Relaxed structures from a DFT study of these cases:
- the reaction Si-H* + HfI4 → Si-HfI3* + HI on Si(100)-(2×1), with one H on each dimer atom
- the reaction HfI4 → HfI3* + I* (opening one of the surface's Si-Si bonds) on Si(100)-(2×1), with one H on each dimer atom
- the reaction Si-H* + HfI4 → Si-I* + HfHI3 on Si(100)-(2×1), with one H on each dimer atom
- HfI4 adsorbed on Si(100)-(2×1), with one H on each dimer atom

They can include metastable forms and reference structures, such as a clean host or a free molecule. Learned potentials proposed many of the starting structures, and made any amorphous part.

A slab (24 H, 1 Hf, 4 I and 56 Si atoms), relaxed in r2SCAN+rVV10 with the first 32 atoms held:
85
Lattice="10.8715 0 0 0 10.8715 0 0 0 30" pbc="T T F"
H 0.806 0.806 6.006
H 6.239 0.804 6
H 1.912 1.912 6.006
H 7.35 1.914 6
H 3.524 3.524 6.006
H 8.957 3.522 6
H 4.63 4.63 6.006
H 10.068 4.632 6
H 0.804 6.239 6
H 6.242 6.242 6.006
H 7.348 7.348 6.006
H 1.914 7.35 6
H 3.522 8.957 6
H 8.959 8.959 6.006
H 4.632 10.068 6
H 10.066 10.066 6.006
Si 0 0 6.928
Si 5.436 0 6.928
Si 2.718 2.718 6.928
Si 8.154 2.718 6.928
Si 0 5.436 6.928
Si 5.436 5.436 6.928
Si 2.718 8.154 6.928
Si 8.154 8.154 6.928
Si 4.077 1.359 8.287
Si 9.513 1.359 8.287
Si 1.359 4.077 8.287
Si 6.795 4.077 8.287
Si 4.077 6.795 8.287
Si 9.513 6.795 8.287
Si 1.359 9.513 8.287
Si 6.795 9.513 8.287
Si 8.132 0.022 9.644
Si 5.458 2.696 9.643
Si 10.848 2.742 9.644
Si 8.177 5.413 9.644
Si 2.693 5.461 9.643
Si 0.025 8.129 9.643
Si 5.413 8.177 9.644
Si 2.741 10.849 9.644
Si 1.358 1.359 10.919
Si 4.074 4.08 10.916
Si 6.795 6.795 10.918
Si 9.516 9.51 10.917
Si 6.795 1.359 11.08
Si 9.513 4.079 11.084
Si 1.359 6.795 11.086
Si 4.075 9.512 11.085
Si 2.715 2.722 12.233
Si 5.432 5.439 12.232
Si 8.159 8.15 12.234
Si 0.003 10.867 12.234
Si 5.436 0 12.48
Si 8.154 2.717 12.48
Si 0 5.438 12.489
Si 2.716 8.154 12.489
Si 9.587 1.28 13.717
Si 4.002 1.438 13.717
Si 1.43 4 13.731
Si 6.716 4.152 13.717
Si 4.153 6.723 13.731
Si 9.439 6.871 13.735
Si 6.874 9.438 13.717
Si 1.282 9.586 13.735
Si 2.214 0.513 14.936
Si 0.505 2.201 14.938
Si 4.933 3.221 14.942
Si 3.23 4.924 14.935
Si 7.64 5.939 14.936
Si 5.953 7.648 14.937
Si 8.657 10.369 14.94
Si 10.358 8.667 14.953
H 2.595 0.172 16.337
H 0.127 2.541 16.339
H 5.317 2.837 16.332
H 2.848 5.305 16.329
H 7.981 5.558 16.337
H 5.613 8.026 16.338
H 8.275 10.75 16.332
H 10.722 8.302 16.353
I 10.697 5.264 18.003
I 2.889 8.327 18.002
Hf 2.056 6.097 19.199
I 3.942 4.209 19.269
I 1.437 6.719 21.71

A slab (24 H, 1 Hf, 4 I and 56 Si atoms), relaxed in r2SCAN+rVV10 with the first 32 atoms held:
85
Lattice="10.8715 0 0 0 10.8715 0 0 0 30" pbc="T T F"
H 0.806 0.806 6.006
H 6.239 0.804 6
H 1.912 1.912 6.006
H 7.35 1.914 6
H 3.524 3.524 6.006
H 8.957 3.522 6
H 4.63 4.63 6.006
H 10.068 4.632 6
H 0.804 6.239 6
H 6.242 6.242 6.006
H 7.348 7.348 6.006
H 1.914 7.35 6
H 3.522 8.957 6
H 8.959 8.959 6.006
H 4.632 10.068 6
H 10.066 10.066 6.006
Si 0 0 6.928
Si 5.436 0 6.928
Si 2.718 2.718 6.928
Si 8.154 2.718 6.928
Si 0 5.436 6.928
Si 5.436 5.436 6.928
Si 2.718 8.154 6.928
Si 8.154 8.154 6.928
Si 4.077 1.359 8.287
Si 9.513 1.359 8.287
Si 1.359 4.077 8.287
Si 6.795 4.077 8.287
Si 4.077 6.795 8.287
Si 9.513 6.795 8.287
Si 1.359 9.513 8.287
Si 6.795 9.513 8.287
Si 8.131 0.023 9.644
Si 5.459 2.695 9.645
Si 10.847 2.743 9.643
Si 8.179 5.411 9.643
Si 2.695 5.459 9.644
Si 0.024 8.131 9.645
Si 5.414 8.176 9.643
Si 2.74 10.851 9.644
Si 1.357 1.363 10.917
Si 4.076 4.076 10.919
Si 6.798 6.793 10.916
Si 9.514 9.513 10.919
Si 6.797 1.36 11.085
Si 9.513 4.077 11.086
Si 1.358 6.793 11.085
Si 4.077 9.513 11.08
Si 10.869 0.006 12.234
Si 2.712 2.722 12.235
Si 5.44 5.433 12.232
Si 8.157 8.15 12.233
Si 5.435 0 12.48
Si 8.156 2.718 12.488
Si 0.001 5.434 12.49
Si 2.718 8.155 12.48
Si 9.589 1.286 13.735
Si 3.997 1.434 13.718
Si 1.432 4.001 13.738
Si 6.719 4.148 13.73
Si 4.157 6.72 13.716
Si 9.441 6.872 13.731
Si 6.869 9.434 13.717
Si 1.284 9.592 13.717
Si 2.214 0.503 14.942
Si 4.92 3.223 14.936
Si 3.234 4.932 14.935
Si 7.642 5.947 14.935
Si 5.938 7.65 14.941
Si 10.366 8.672 14.937
Si 8.657 10.359 14.935
Si 0.511 2.205 14.956
H 2.596 0.121 16.334
H 5.261 2.846 16.337
H 2.898 5.314 16.337
H 8.024 5.564 16.329
H 5.552 8.034 16.331
H 10.743 8.332 16.338
H 8.277 10.701 16.337
H 0.143 2.57 16.356
I 7.967 2.556 17.991
I 0.188 5.607 17.955
Hf 8.822 4.796 19.152
I 6.954 6.701 19.245
I 9.467 4.174 21.654

A slab (24 H, 1 Hf, 4 I and 56 Si atoms), relaxed in r2SCAN+rVV10 with the first 32 atoms held:
85
Lattice="10.8715 0 0 0 10.8715 0 0 0 30" pbc="T T F"
H 0.806 0.806 6.006
H 6.239 0.804 6
H 1.912 1.912 6.006
H 7.35 1.914 6
H 3.524 3.524 6.006
H 8.957 3.522 6
H 4.63 4.63 6.006
H 10.068 4.632 6
H 0.804 6.239 6
H 6.242 6.242 6.006
H 7.348 7.348 6.006
H 1.914 7.35 6
H 3.522 8.957 6
H 8.959 8.959 6.006
H 4.632 10.068 6
H 10.066 10.066 6.006
Si 0 0 6.928
Si 5.436 0 6.928
Si 2.718 2.718 6.928
Si 8.154 2.718 6.928
Si 0 5.436 6.928
Si 5.436 5.436 6.928
Si 2.718 8.154 6.928
Si 8.154 8.154 6.928
Si 4.077 1.359 8.287
Si 9.513 1.359 8.287
Si 1.359 4.077 8.287
Si 6.795 4.077 8.287
Si 4.077 6.795 8.287
Si 9.513 6.795 8.287
Si 1.359 9.513 8.287
Si 6.795 9.513 8.287
Si 8.13 0.021 9.645
Si 5.46 2.693 9.644
Si 10.85 2.742 9.644
Si 8.175 5.415 9.645
Si 2.695 5.458 9.643
Si 0.023 8.129 9.644
Si 5.415 8.179 9.645
Si 2.743 10.848 9.645
Si 1.362 1.359 10.918
Si 4.076 4.075 10.92
Si 6.797 6.799 10.922
Si 9.51 9.511 10.919
Si 6.792 1.355 11.087
Si 9.511 4.076 11.082
Si 1.361 6.796 11.083
Si 4.083 9.516 11.088
Si 10.87 0.002 12.228
Si 2.723 2.713 12.241
Si 5.433 5.439 12.231
Si 8.156 8.154 12.247
Si 5.438 0 12.502
Si 8.151 2.714 12.482
Si 0 5.436 12.483
Si 2.722 8.155 12.483
Si 9.588 1.279 13.723
Si 4.002 1.433 13.75
Si 1.433 4.001 13.721
Si 6.715 4.153 13.714
Si 4.153 6.723 13.731
Si 9.443 6.867 13.736
Si 1.283 9.592 13.714
Si 6.881 9.439 13.75
Si 2.193 0.508 14.948
Si 0.5 2.216 14.941
Si 4.926 3.242 14.949
Si 3.217 4.934 14.943
Si 7.652 5.924 14.945
Si 5.958 7.632 14.945
Si 10.381 8.661 14.945
Si 8.678 10.365 14.962
H 2.527 0.118 16.347
H 0.119 2.59 16.336
H 5.314 2.906 16.35
H 2.827 5.302 16.336
H 8.014 5.514 16.332
H 5.577 8 16.342
H 10.795 8.296 16.331
H 8.324 10.759 16.355
I 5.318 0.102 17.919
I 8.354 7.944 18.618
I 4.09 6.872 19.055
Hf 5.928 8.79 19.322
I 6.026 9.482 21.887

A slab (24 H, 1 Hf, 4 I and 56 Si atoms), relaxed in r2SCAN+rVV10 with the first 32 atoms held:
85
Lattice="10.8715 0 0 0 10.8715 0 0 0 30" pbc="T T F"
H 0.806 0.806 6.006
H 6.239 0.804 6
H 1.912 1.912 6.006
H 7.35 1.914 6
H 3.524 3.524 6.006
H 8.957 3.522 6
H 4.63 4.63 6.006
H 10.068 4.632 6
H 0.804 6.239 6
H 6.242 6.242 6.006
H 7.348 7.348 6.006
H 1.914 7.35 6
H 3.522 8.957 6
H 8.959 8.959 6.006
H 4.632 10.068 6
H 10.066 10.066 6.006
Si 0 0 6.928
Si 5.436 0 6.928
Si 2.718 2.718 6.928
Si 8.154 2.718 6.928
Si 0 5.436 6.928
Si 5.436 5.436 6.928
Si 2.718 8.154 6.928
Si 8.154 8.154 6.928
Si 4.077 1.359 8.287
Si 9.513 1.359 8.287
Si 1.359 4.077 8.287
Si 6.795 4.077 8.287
Si 4.077 6.795 8.287
Si 9.513 6.795 8.287
Si 1.359 9.513 8.287
Si 6.795 9.513 8.287
Si 8.132 0.024 9.643
Si 5.458 2.696 9.644
Si 10.848 2.74 9.643
Si 8.177 5.413 9.643
Si 2.696 5.46 9.644
Si 0.026 8.13 9.644
Si 5.411 8.176 9.643
Si 2.741 10.848 9.644
Si 1.358 1.358 10.918
Si 4.078 4.081 10.921
Si 6.792 6.793 10.916
Si 9.516 9.514 10.915
Si 6.794 1.359 11.083
Si 9.514 4.078 11.083
Si 1.364 6.797 11.087
Si 4.074 9.509 11.085
Si 2.713 2.722 12.23
Si 5.439 5.437 12.241
Si 8.151 8.157 12.223
Si 0.005 10.865 12.236
Si 8.154 2.719 12.481
Si 0.003 5.438 12.482
Si 2.72 8.153 12.498
Si 5.433 10.869 12.48
Si 9.587 1.281 13.715
Si 3.996 1.435 13.712
Si 1.433 4.003 13.73
Si 6.724 4.15 13.731
Si 4.162 6.721 13.74
Si 9.435 6.875 13.709
Si 6.87 9.434 13.718
Si 1.282 9.587 13.744
Si 2.209 0.521 14.944
Si 0.497 2.213 14.939
Si 4.933 3.208 14.94
Si 3.239 4.917 14.939
Si 7.662 5.943 14.94
Si 10.346 8.661 14.941
Si 8.653 10.369 14.936
Si 5.959 7.647 14.954
H 2.597 0.177 16.344
H 0.101 2.579 16.33
H 5.3 2.799 16.326
H 2.866 5.291 16.338
H 8.078 5.57 16.324
H 5.6 8.043 16.346
H 10.685 8.271 16.34
H 8.274 10.748 16.33
I 2.587 8.249 17.983
I 5.647 5.221 18.604
I 1.394 4.101 19.027
Hf 3.213 6.032 19.325
I 3.293 6.665 21.906

A slab (24 H, 1 Hf, 4 I and 56 Si atoms), relaxed in r2SCAN+rVV10 with the first 32 atoms held:
85
Lattice="10.8715 0 0 0 10.8715 0 0 0 30" pbc="T T F"
H 0.806 0.806 6.006
H 6.239 0.804 6
H 1.912 1.912 6.006
H 7.35 1.914 6
H 3.524 3.524 6.006
H 8.957 3.522 6
H 4.63 4.63 6.006
H 10.068 4.632 6
H 0.804 6.239 6
H 6.242 6.242 6.006
H 7.348 7.348 6.006
H 1.914 7.35 6
H 3.522 8.957 6
H 8.959 8.959 6.006
H 4.632 10.068 6
H 10.066 10.066 6.006
Si 0 0 6.928
Si 5.436 0 6.928
Si 2.718 2.718 6.928
Si 8.154 2.718 6.928
Si 0 5.436 6.928
Si 5.436 5.436 6.928
Si 2.718 8.154 6.928
Si 8.154 8.154 6.928
Si 4.077 1.359 8.287
Si 9.513 1.359 8.287
Si 1.359 4.077 8.287
Si 6.795 4.077 8.287
Si 4.077 6.795 8.287
Si 9.513 6.795 8.287
Si 1.359 9.513 8.287
Si 6.795 9.513 8.287
Si 8.131 0.023 9.644
Si 5.459 2.694 9.644
Si 10.848 2.743 9.643
Si 8.179 5.413 9.643
Si 2.695 5.459 9.644
Si 0.023 8.13 9.644
Si 5.414 8.176 9.644
Si 2.74 10.85 9.644
Si 1.357 1.361 10.918
Si 4.076 4.076 10.918
Si 6.799 6.795 10.917
Si 9.513 9.512 10.917
Si 6.796 1.359 11.083
Si 9.515 4.079 11.086
Si 1.358 6.793 11.085
Si 4.076 9.512 11.081
Si -0.001 0.001 12.232
Si 2.711 2.722 12.236
Si 5.442 5.432 12.228
Si 8.156 8.154 12.236
Si 8.157 2.718 12.484
Si 0.001 5.436 12.493
Si 2.716 8.154 12.482
Si 5.435 10.87 12.48
Si 9.589 1.284 13.724
Si 3.997 1.432 13.716
Si 1.433 4.002 13.74
Si 6.721 4.148 13.726
Si 4.158 6.718 13.712
Si 9.441 6.876 13.734
Si 6.87 9.438 13.724
Si 1.281 9.59 13.723
Si 2.213 0.504 14.942
Si 0.508 2.202 14.949
Si 4.927 3.218 14.933
Si 3.241 4.929 14.934
Si 7.642 5.947 14.935
Si 5.937 7.649 14.941
Si 10.36 8.675 14.948
Si 8.655 10.371 14.944
H 2.595 0.125 16.335
H 0.125 2.556 16.346
H 5.276 2.835 16.331
H 2.912 5.313 16.336
H 8.026 5.56 16.327
H 5.542 8.029 16.329
H 10.737 8.326 16.348
H 8.277 10.745 16.339
I 0.295 5.552 17.992
I 7.81 2.838 18.353
I 7.28 7.201 19.154
Hf 8.896 5.082 19.299
I 9.487 4.697 21.864

A slab (24 H, 1 Hf, 4 I and 56 Si atoms), relaxed in r2SCAN+rVV10 with the first 32 atoms held:
85
Lattice="10.8715 0 0 0 10.8715 0 0 0 30" pbc="T T F"
H 0.806 0.806 6.006
H 6.239 0.804 6
H 1.912 1.912 6.006
H 7.35 1.914 6
H 3.524 3.524 6.006
H 8.957 3.522 6
H 4.63 4.63 6.006
H 10.068 4.632 6
H 0.804 6.239 6
H 6.242 6.242 6.006
H 7.348 7.348 6.006
H 1.914 7.35 6
H 3.522 8.957 6
H 8.959 8.959 6.006
H 4.632 10.068 6
H 10.066 10.066 6.006
Si 0 0 6.928
Si 5.436 0 6.928
Si 2.718 2.718 6.928
Si 8.154 2.718 6.928
Si 0 5.436 6.928
Si 5.436 5.436 6.928
Si 2.718 8.154 6.928
Si 8.154 8.154 6.928
Si 4.077 1.359 8.287
Si 9.513 1.359 8.287
Si 1.359 4.077 8.287
Si 6.795 4.077 8.287
Si 4.077 6.795 8.287
Si 9.513 6.795 8.287
Si 1.359 9.513 8.287
Si 6.795 9.513 8.287
Si 8.129 0.025 9.643
Si 5.458 2.696 9.644
Si 10.849 2.742 9.644
Si 8.177 5.413 9.643
Si 2.696 5.458 9.645
Si 0.025 8.129 9.643
Si 5.412 8.177 9.644
Si 2.741 10.848 9.644
Si 1.36 1.36 10.917
Si 4.077 4.077 10.923
Si 6.794 6.793 10.917
Si 9.513 9.512 10.91
Si 6.793 1.362 11.085
Si 9.514 4.078 11.084
Si 1.36 6.793 11.085
Si 4.076 9.512 11.085
Si 2.717 2.717 12.239
Si 5.437 5.437 12.238
Si 8.156 8.155 12.225
Si 10.87 10.87 12.225
Si 5.433 0.002 12.484
Si 8.153 2.721 12.484
Si 0.002 5.435 12.488
Si 2.719 8.151 12.487
Si 9.589 1.282 13.715
Si 3.999 1.433 13.732
Si 1.435 3.998 13.734
Si 6.72 4.155 13.732
Si 4.156 6.719 13.734
Si 9.436 6.874 13.72
Si 6.873 9.437 13.714
Si 1.279 9.59 13.719
Si 2.204 0.502 14.945
Si 0.498 2.206 14.945
Si 3.234 4.92 14.945
Si 7.651 5.95 14.946
Si 5.947 7.656 14.944
Si 10.358 8.667 14.937
Si 8.657 10.369 14.935
Si 4.936 3.218 14.953
H 2.579 0.095 16.332
H 0.088 2.582 16.33
H 5.321 2.835 16.344
H 2.852 5.301 16.339
H 8.054 5.575 16.334
H 5.571 8.067 16.328
H 10.73 8.297 16.334
H 8.278 10.747 16.329
I 2.55 2.538 18.648
I 5.581 5.636 18.652
I 1.323 6.763 18.851
Hf 3.165 4.966 19.555
I 3.26 4.866 22.21

A slab (23 H, 1 I and 56 Si atoms), relaxed in r2SCAN+rVV10 with the first 32 atoms held:
80
Lattice="10.8715 0 0 0 10.8715 0 0 0 30" pbc="T T F"
H 0.806 0.806 6.005
H 6.239 0.804 6
H 1.912 1.912 6.005
H 7.35 1.914 6
H 3.524 3.524 6.005
H 8.957 3.522 6
H 4.63 4.63 6.005
H 10.068 4.632 6
H 0.804 6.239 6
H 6.242 6.242 6.005
H 7.348 7.348 6.005
H 1.914 7.35 6
H 3.522 8.957 6
H 8.959 8.959 6.005
H 4.632 10.068 6
H 10.066 10.066 6.005
Si 0 0 6.928
Si 5.436 0 6.928
Si 2.718 2.718 6.928
Si 8.154 2.718 6.928
Si 0 5.436 6.928
Si 5.436 5.436 6.928
Si 2.718 8.154 6.928
Si 8.154 8.154 6.928
Si 4.077 1.359 8.287
Si 9.513 1.359 8.287
Si 1.359 4.077 8.287
Si 6.795 4.077 8.287
Si 4.077 6.795 8.287
Si 9.513 6.795 8.287
Si 1.359 9.513 8.287
Si 6.795 9.513 8.287
Si 8.13 0.024 9.644
Si 5.458 2.696 9.643
Si 10.848 2.741 9.644
Si 8.177 5.413 9.642
Si 2.695 5.459 9.644
Si 0.025 8.129 9.643
Si 5.412 8.177 9.644
Si 2.741 10.848 9.642
Si 1.361 1.36 10.917
Si 4.077 4.077 10.92
Si 6.793 6.792 10.917
Si 9.513 9.512 10.914
Si 6.793 1.36 11.084
Si 9.512 4.079 11.083
Si 1.359 6.794 11.086
Si 4.075 9.513 11.083
Si 2.718 2.717 12.236
Si 5.437 5.434 12.236
Si 8.158 8.15 12.229
Si 0.004 10.867 12.23
Si 5.429 0.005 12.483
Si 8.148 2.725 12.483
Si 0.001 5.434 12.487
Si 2.72 8.153 12.487
Si 9.597 1.296 13.71
Si 3.999 1.438 13.733
Si 1.435 3.998 13.728
Si 6.716 4.155 13.733
Si 4.156 6.718 13.728
Si 9.435 6.869 13.727
Si 6.858 9.429 13.71
Si 1.286 9.59 13.729
Si 3.225 4.929 14.946
Si 10.367 8.657 14.944
Si 8.663 10.362 14.893
Si 2.209 0.508 14.952
Si 0.506 2.211 14.951
Si 4.928 3.226 14.954
Si 7.647 5.944 14.951
Si 5.944 7.647 14.951
H 2.587 0.128 16.345
H 0.115 2.59 16.34
H 5.302 2.851 16.348
H 2.844 5.31 16.338
H 8.029 5.568 16.344
H 5.566 8.038 16.34
H 10.713 8.309 16.352
I 7.983 0.169 17.181

A molecule (1 H, 1 Hf and 3 I atoms), relaxed in r2SCAN+rVV10:
5
pbc="F F F"
H 0.174 1.177 -1.41
Hf 0.004 0.027 -0.033
I -2.316 -1.204 -0.461
I 0.021 1.578 2.128
I 2.118 -1.578 -0.225

A slab (23 H, 1 Hf, 3 I and 56 Si atoms), relaxed in r2SCAN+rVV10 with the first 32 atoms held:
83
Lattice="10.8715 0 0 0 10.8715 0 0 0 30" pbc="T T F"
H 0.806 0.806 6.006
H 6.239 0.804 6
H 1.912 1.912 6.006
H 7.35 1.914 6
H 3.524 3.524 6.006
H 8.957 3.522 6
H 4.63 4.63 6.006
H 10.068 4.632 6
H 0.804 6.239 6
H 6.242 6.242 6.006
H 7.348 7.348 6.006
H 1.914 7.35 6
H 3.522 8.957 6
H 8.959 8.959 6.006
H 4.632 10.068 6
H 10.066 10.066 6.006
Si 0 0 6.928
Si 5.436 0 6.928
Si 2.718 2.718 6.928
Si 8.154 2.718 6.928
Si 0 5.436 6.928
Si 5.436 5.436 6.928
Si 2.718 8.154 6.928
Si 8.154 8.154 6.928
Si 4.077 1.359 8.287
Si 9.513 1.359 8.287
Si 1.359 4.077 8.287
Si 6.795 4.077 8.287
Si 4.077 6.795 8.287
Si 9.513 6.795 8.287
Si 1.359 9.513 8.287
Si 6.795 9.513 8.287
Si 8.129 0.027 9.642
Si 5.454 2.699 9.644
Si 10.848 2.741 9.643
Si 8.181 5.412 9.643
Si 2.697 5.459 9.646
Si 0.027 8.127 9.642
Si 5.41 8.176 9.643
Si 2.741 10.848 9.646
Si 1.358 1.361 10.918
Si 4.076 4.079 10.928
Si 6.794 6.792 10.912
Si 9.515 9.514 10.905
Si 6.788 1.363 11.081
Si 9.52 4.079 11.087
Si 1.365 6.795 11.089
Si 4.072 9.505 11.088
Si 2.708 2.725 12.242
Si 5.443 5.435 12.24
Si 8.15 8.162 12.213
Si 0.004 10.862 12.225
Si 5.426 0.001 12.478
Si 8.15 2.723 12.476
Si 0.011 5.439 12.493
Si 2.719 8.146 12.505
Si 9.584 1.28 13.695
Si 3.981 1.429 13.721
Si 6.727 4.157 13.736
Si 4.166 6.705 13.741
Si 9.434 6.883 13.698
Si 6.867 9.441 13.707
Si 1.277 9.588 13.739
Si 1.441 4.003 13.756
Si 0.48 2.206 14.936
Si 4.928 3.21 14.931
Si 7.668 5.954 14.935
Si 5.958 7.656 14.943
Si 10.334 8.674 14.929
Si 8.645 10.38 14.923
Si 2.195 0.512 14.957
Si 3.223 4.943 15.02
H 0.039 2.563 16.314
H 5.31 2.773 16.308
H 8.11 5.585 16.309
H 5.583 8.059 16.33
H 10.661 8.294 16.332
H 8.268 10.763 16.317
H 2.578 0.14 16.352
Hf 3.291 5.28 17.652
I 2.161 7.632 18.161
I 5.814 5.329 18.526
I 1.986 3.22 18.717

A slab (23 H, 1 Hf, 3 I and 56 Si atoms), relaxed in r2SCAN+rVV10 with the first 32 atoms held:
83
Lattice="10.8715 0 0 0 10.8715 0 0 0 30" pbc="T T F"
H 0.806 0.806 6.006
H 6.239 0.804 6
H 1.912 1.912 6.006
H 7.35 1.914 6
H 3.524 3.524 6.006
H 8.957 3.522 6
H 4.63 4.63 6.006
H 10.068 4.632 6
H 0.804 6.239 6
H 6.242 6.242 6.006
H 7.348 7.348 6.006
H 1.914 7.35 6
H 3.522 8.957 6
H 8.959 8.959 6.006
H 4.632 10.068 6
H 10.066 10.066 6.006
Si 0 0 6.928
Si 5.436 0 6.928
Si 2.718 2.718 6.928
Si 8.154 2.718 6.928
Si 0 5.436 6.928
Si 5.436 5.436 6.928
Si 2.718 8.154 6.928
Si 8.154 8.154 6.928
Si 4.077 1.359 8.287
Si 9.513 1.359 8.287
Si 1.359 4.077 8.287
Si 6.795 4.077 8.287
Si 4.077 6.795 8.287
Si 9.513 6.795 8.287
Si 1.359 9.513 8.287
Si 6.795 9.513 8.287
Si 8.131 0.026 9.642
Si 5.455 2.698 9.643
Si 10.848 2.74 9.643
Si 8.181 5.412 9.643
Si 2.696 5.461 9.645
Si 0.027 8.128 9.643
Si 5.41 8.176 9.643
Si 2.74 10.848 9.647
Si 1.357 1.36 10.92
Si 4.076 4.081 10.923
Si 6.794 6.793 10.911
Si 9.517 9.514 10.908
Si 6.79 1.361 11.079
Si 9.519 4.079 11.086
Si 1.365 6.797 11.089
Si 4.07 9.504 11.088
Si 2.707 2.73 12.237
Si 5.443 5.435 12.237
Si 8.15 8.16 12.214
Si 0.006 10.861 12.232
Si 5.427 0 12.474
Si 8.15 2.721 12.475
Si 0.01 5.44 12.491
Si 2.719 8.146 12.509
Si 9.583 1.281 13.699
Si 3.984 1.433 13.708
Si 6.725 4.154 13.73
Si 4.166 6.702 13.741
Si 9.432 6.88 13.7
Si 6.866 9.44 13.706
Si 1.278 9.585 13.75
Si 1.44 4.009 13.753
Si 2.2 0.522 14.947
Si 0.484 2.209 14.931
Si 4.93 3.205 14.929
Si 7.666 5.947 14.935
Si 5.963 7.649 14.938
Si 10.329 8.67 14.934
Si 8.643 10.379 14.925
Si 3.225 4.936 15.022
H 2.591 0.184 16.347
H 0.062 2.558 16.318
H 5.32 2.757 16.298
H 8.09 5.579 16.317
H 5.606 8.046 16.332
H 10.641 8.28 16.338
H 8.263 10.76 16.318
Hf 3.213 5.551 17.61
I 2.486 8.099 17.852
I 5.681 5.224 18.573
I 1.493 3.898 18.781
